Relaxed surfaces of Pd3Se4As2 (Pbca)

Miller indices refer to the conventional cell with roughly a = 6.1 Å, b = 6.1 Å, c = 18.5 Å. A slab's termination, or an adsorbate's site, needn't be the most stable one. Unless it was free, the lattice is the bulk crystal's, which may come from another functional.

A (001) slab (8 As, 12 Pd and 16 Se atoms), relaxed in RPBE with the first 20 atoms held:
36
Lattice="6.2593 0 0 0 6.2639 0 0 0 31.3848" pbc="T T F"
Pd 6.243 3.168 10.898
Pd 3.113 6.227 10.898
Se 0.662 0.677 11.631
Se 3.792 2.455 11.631
Se 0.694 3.844 13.39
Se 3.823 5.552 13.39
Pd 0 0 14.102
Pd 3.13 3.132 14.102
Se 2.436 0.712 14.813
Se 5.566 2.42 14.813
Se 2.467 3.809 16.572
Se 5.597 5.587 16.572
Pd 3.146 0.036 17.305
Pd 0.016 3.095 17.305
As 0.76 0.73 18.008
As 3.89 2.402 18.008
As 0.76 3.862 19.627
As 3.89 5.533 19.627
Pd 3.146 3.168 20.33
Pd 0.016 6.227 20.33
Se 0.943 3.863 7.123
Se 4.072 5.532 7.123
Pd 3.318 3.141 7.948
Pd 0.188 6.255 7.948
As 2.583 0.701 8.458
As 5.713 2.431 8.458
As 2.371 3.875 10.203
As 5.5 5.521 10.203
Se 2.457 0.682 21.021
Se 5.587 2.45 21.021
Se 2.592 3.833 23.092
Se 5.722 5.563 23.092
Pd 3.303 0.052 23.605
Pd 0.174 3.08 23.605
Se 0.949 0.754 24.386
Se 4.079 2.378 24.386

A (001) slab (8 As, 12 Pd and 16 Se atoms), relaxed in RPBE with the first 18 atoms held:
36
Lattice="6.2593 0 0 0 6.2639 0 0 0 31.3848" pbc="T T F"
Se 0.943 3.863 5.873
Se 4.072 5.532 5.873
Pd 3.318 3.141 6.698
Pd 0.188 6.255 6.698
As 2.583 0.701 7.208
As 5.713 2.431 7.208
As 2.371 3.875 8.953
As 5.5 5.521 8.953
Pd 6.243 3.168 9.648
Pd 3.113 6.227 9.648
Se 0.662 0.677 10.381
Se 3.792 2.455 10.381
Se 0.694 3.844 12.14
Se 3.823 5.552 12.14
Pd 0 0 12.852
Pd 3.13 3.132 12.852
Se 2.436 0.712 13.563
Se 5.566 2.42 13.563
Se 2.48 3.788 15.315
Se 5.61 5.608 15.315
Pd 3.155 0.026 16.03
Pd 0.026 3.106 16.03
As 0.775 0.75 16.753
As 3.905 2.382 16.753
As 0.661 3.849 18.399
As 3.79 5.547 18.399
Pd 3.047 3.157 19.044
Pd 6.176 6.238 19.044
Se 2.341 0.701 19.768
Se 5.47 2.431 19.768
Se 2.475 3.84 21.884
Se 5.604 5.556 21.884
Pd 3.191 0.047 22.4
Pd 0.061 3.085 22.4
Se 0.836 0.753 23.162
Se 3.965 2.379 23.162

A (001) slab with OH added as an adsorbate (8 As, 1 H, 1 O, 12 Pd and 16 Se atoms), relaxed in RPBE with the first 18 atoms held:
38
Lattice="6.2593 0 0 0 6.2639 0 0 0 31.3848" pbc="T T F"
Se 0.949 0.754 5.749
Se 4.079 2.378 5.749
Pd 3.303 0.052 6.529
Pd 0.174 3.08 6.529
Se 2.592 3.833 7.043
Se 5.722 5.563 7.043
Se 2.457 0.682 9.114
Se 5.587 2.45 9.114
Pd 3.146 3.168 9.805
Pd 0.016 6.227 9.805
As 0.76 3.862 10.508
As 3.89 5.533 10.508
As 0.76 0.73 12.127
As 3.89 2.402 12.127
Pd 3.146 0.036 12.83
Pd 0.016 3.095 12.83
Se 2.467 3.809 13.563
Se 5.597 5.587 13.563
Se 2.432 0.71 15.332
Se 5.556 2.432 15.302
Pd 6.245 0.025 16.026
Pd 3.125 3.117 16.031
Se 0.689 3.874 16.67
Se 3.775 5.551 16.771
Se 0.502 0.653 18.571
Se 3.67 2.454 18.571
Pd 6.111 3.215 19.062
Pd 2.939 6.15 19.255
As 2.155 3.807 19.93
As 5.32 5.432 19.904
As 2.252 0.453 21.725
Pd 2.944 2.846 22.282
Pd 6.144 5.903 22.291
As 5.237 1.935 22.825
Se 3.741 5.22 23.041
Se 0.716 3.655 23.206
O 5.049 1.747 24.645
H 4.485 0.965 24.81

A (001) slab with OH added as an adsorbate (8 As, 1 H, 1 O, 12 Pd and 16 Se atoms), relaxed in RPBE with the first 18 atoms held:
38
Lattice="6.2593 0 0 0 6.2639 0 0 0 31.3848" pbc="T T F"
Se 0.949 0.754 5.749
Se 4.079 2.378 5.749
Pd 3.303 0.052 6.529
Pd 0.174 3.08 6.529
Se 2.592 3.833 7.043
Se 5.722 5.563 7.043
Se 2.457 0.682 9.114
Se 5.587 2.45 9.114
Pd 3.146 3.168 9.805
Pd 0.016 6.227 9.805
As 0.76 3.862 10.508
As 3.89 5.533 10.508
As 0.76 0.73 12.127
As 3.89 2.402 12.127
Pd 3.146 0.036 12.83
Pd 0.016 3.095 12.83
Se 2.467 3.809 13.563
Se 5.597 5.587 13.563
Se 2.415 0.718 15.301
Se 5.546 2.417 15.313
Pd 3.106 3.132 16.013
Pd 6.228 6.26 16.027
Se 0.65 3.842 16.741
Se 3.778 5.562 16.728
Se 0.618 0.676 18.482
Se 3.701 2.48 18.478
Pd 6.16 3.162 19.208
Pd 3.051 6.231 19.206
As 2.264 3.885 19.907
As 5.452 5.524 19.924
As 2.439 0.666 21.589
As 5.552 2.426 21.604
Pd 3.144 3.096 22.145
Pd 6.257 6.253 22.162
Se 0.776 3.792 22.974
Se 3.87 5.482 22.957
O 0.58 0.747 24.023
H 6.11 0.573 24.644

A (001) slab with O2H added as an adsorbate (8 As, 1 H, 2 O, 12 Pd and 16 Se atoms), relaxed in RPBE with the first 18 atoms held:
39
Lattice="6.2593 0 0 0 6.2639 0 0 0 31.3848" pbc="T T F"
Se 0.949 0.754 5.749
Se 4.079 2.378 5.749
Pd 3.303 0.052 6.529
Pd 0.174 3.08 6.529
Se 2.592 3.833 7.043
Se 5.722 5.563 7.043
Se 2.457 0.682 9.114
Se 5.587 2.45 9.114
Pd 3.146 3.168 9.805
Pd 0.016 6.227 9.805
As 0.76 3.862 10.508
As 3.89 5.533 10.508
As 0.76 0.73 12.127
As 3.89 2.402 12.127
Pd 3.146 0.036 12.83
Pd 0.016 3.095 12.83
Se 2.467 3.809 13.563
Se 5.597 5.587 13.563
Se 2.428 0.711 15.332
Se 5.555 2.432 15.3
Pd 6.244 0.027 16.027
Pd 3.126 3.118 16.028
Se 0.686 3.875 16.668
Se 3.772 5.554 16.768
Se 0.495 0.657 18.577
Se 3.663 2.454 18.564
Pd 6.103 3.219 19.063
Pd 2.935 6.158 19.254
As 2.151 3.814 19.916
As 5.314 5.436 19.911
As 2.262 0.442 21.735
Pd 2.961 2.849 22.247
Pd 6.146 5.902 22.3
As 5.231 1.931 22.788
Se 3.747 5.196 23.036
Se 0.738 3.647 23.168
O 4.77 1.792 24.599
O 5.847 1.136 25.377
H 0.025 1.924 25.762

A (001) slab with O2H added as an adsorbate (8 As, 1 H, 2 O, 12 Pd and 16 Se atoms), relaxed in RPBE with the first 18 atoms held:
39
Lattice="6.2593 0 0 0 6.2639 0 0 0 31.3848" pbc="T T F"
Se 0.949 0.754 5.749
Se 4.079 2.378 5.749
Pd 3.303 0.052 6.529
Pd 0.174 3.08 6.529
Se 2.592 3.833 7.043
Se 5.722 5.563 7.043
Se 2.457 0.682 9.114
Se 5.587 2.45 9.114
Pd 3.146 3.168 9.805
Pd 0.016 6.227 9.805
As 0.76 3.862 10.508
As 3.89 5.533 10.508
As 0.76 0.73 12.127
As 3.89 2.402 12.127
Pd 3.146 0.036 12.83
Pd 0.016 3.095 12.83
Se 2.467 3.809 13.563
Se 5.597 5.587 13.563
Se 2.411 0.719 15.313
Se 5.537 2.422 15.305
Pd 6.228 0.008 16.012
Pd 3.092 3.143 16.028
Se 0.64 3.842 16.732
Se 3.771 5.563 16.74
Se 0.555 0.665 18.474
Se 3.723 2.48 18.494
Pd 6.159 3.182 19.207
Pd 3.018 6.251 19.201
As 2.292 3.89 19.934
As 5.384 5.532 19.909
As 2.416 0.746 21.597
As 5.563 2.491 21.607
Pd 0.018 0.068 22.148
Pd 3.122 3.172 22.21
Se 0.719 3.949 22.974
Se 3.895 5.646 22.965
O 3.854 2.651 24.148
H 3.074 1.173 25.031
O 2.884 2.137 25.052
